Relaxed surfaces of AlMn2Ni (F-43m)

Miller indices refer to the conventional cell with roughly a = 5.8 Å. A slab's termination, or an adsorbate's site, needn't be the most stable one. Unless it was free, the lattice is the bulk crystal's, which may come from another functional.

A (110) slab (5 Al, 10 Mn and 5 Ni atoms, net moment 2.5 μB), relaxed in r2SCAN:
20
Lattice="4.1745 0 0 0 5.9037 0 0 0 22.629" pbc="T T F"
Mn 2.087 1.464 7.04
Mn 0 2.98 7.103
Al 0 5.803 7.069
Ni 2.087 4.46 7.328
Mn 2.087 0.051 9.242
Ni 0 1.483 9.234
Al 2.087 2.925 9.221
Mn 0 4.431 9.221
Al 0 0.009 11.315
Mn 2.087 1.492 11.315
Mn 0 2.952 11.315
Ni 2.087 4.437 11.315
Mn 2.087 0.051 13.387
Ni 0 1.483 13.395
Al 2.087 2.925 13.408
Mn 0 4.431 13.408
Ni 2.087 4.46 15.301
Mn 0 2.98 15.526
Mn 2.087 1.464 15.589
Al 0 5.803 15.56

A (100) slab (4 Al, 8 Mn and 4 Ni atoms, net moment 1.6 μB), relaxed in r2SCAN with the first 8 atoms held:
16
Lattice="4.1745 0 0 0 4.1745 0 0 0 24.6114" pbc="T T F"
Mn 2.087 0 10.092
Ni 0 2.087 10.092
Al 0 0 11.568
Mn 2.087 2.087 11.568
Ni 2.087 0 13.044
Mn 0 2.087 13.044
Mn 0 0 14.52
Al 2.087 2.087 14.52
Mn 0 2.087 6.866
Ni 2.087 0 7.308
Mn 0 0 8.566
Al 2.087 2.087 8.566
Mn 2.087 0 15.984
Ni 0 2.087 16.011
Al 0 0 17.44
Mn 2.087 2.087 17.548

A (111) slab (3 Al, 6 Mn and 3 Ni atoms, net moment 1.5 μB), relaxed in r2SCAN with the first 4 atoms held:
12
Lattice="4.1745 0 0 -2.0873 3.6152 0 0 0 23.6533" pbc="T T F"
Mn 0 0 10.548
Al 0 2.41 11.401
Ni 2.087 1.205 12.253
Mn 0 0 13.105
Mn 2.087 1.205 7.145
Al 0 0 8.056
Ni 0 2.41 8.698
Mn 2.087 1.205 9.689
Mn 0 2.41 13.996
Al 2.087 1.205 15.074
Ni 0 0 15.531
Mn 0 2.41 16.535

A (331) slab (8 Al, 16 Mn and 8 Ni atoms, net moment 3.5 μB), relaxed in r2SCAN with the first 12 atoms held:
32
Lattice="4.1745 0 0 2.0873 9.0982 0 0 0 24.7765" pbc="T T F"
Ni 2.087 5.267 10.526
Mn 4.175 3.831 10.865
Mn 2.087 2.394 11.203
Al 4.175 0.958 11.542
Ni 4.175 8.619 11.88
Mn 2.087 7.183 12.219
Mn 4.175 5.746 12.558
Al 2.087 4.31 12.896
Ni 4.175 2.873 13.235
Mn 2.087 1.437 13.573
Mn 0 0 13.912
Al 4.175 7.662 14.251
Mn 2.089 1.416 7.199
Al 2.089 8.904 7.486
Ni 4.176 7.708 8.023
Mn 2.088 6.242 8.121
Mn 4.175 4.772 8.264
Ni 4.175 2.037 8.811
Al 2.088 3.403 8.885
Mn 2.087 0.547 9.535
Mn 2.087 8.104 9.893
Al 4.175 6.625 10.183
Ni 2.088 6.246 14.58
Mn 4.175 4.826 14.873
Mn 2.087 3.299 15.261
Ni 2.087 0.433 15.837
Al 4.174 1.776 15.811
Mn 2.087 8.168 16.361
Mn 4.174 6.722 16.691
Al 2.086 5.198 17.022
Ni 4.174 3.89 17.057
Mn 2.087 2.349 17.586
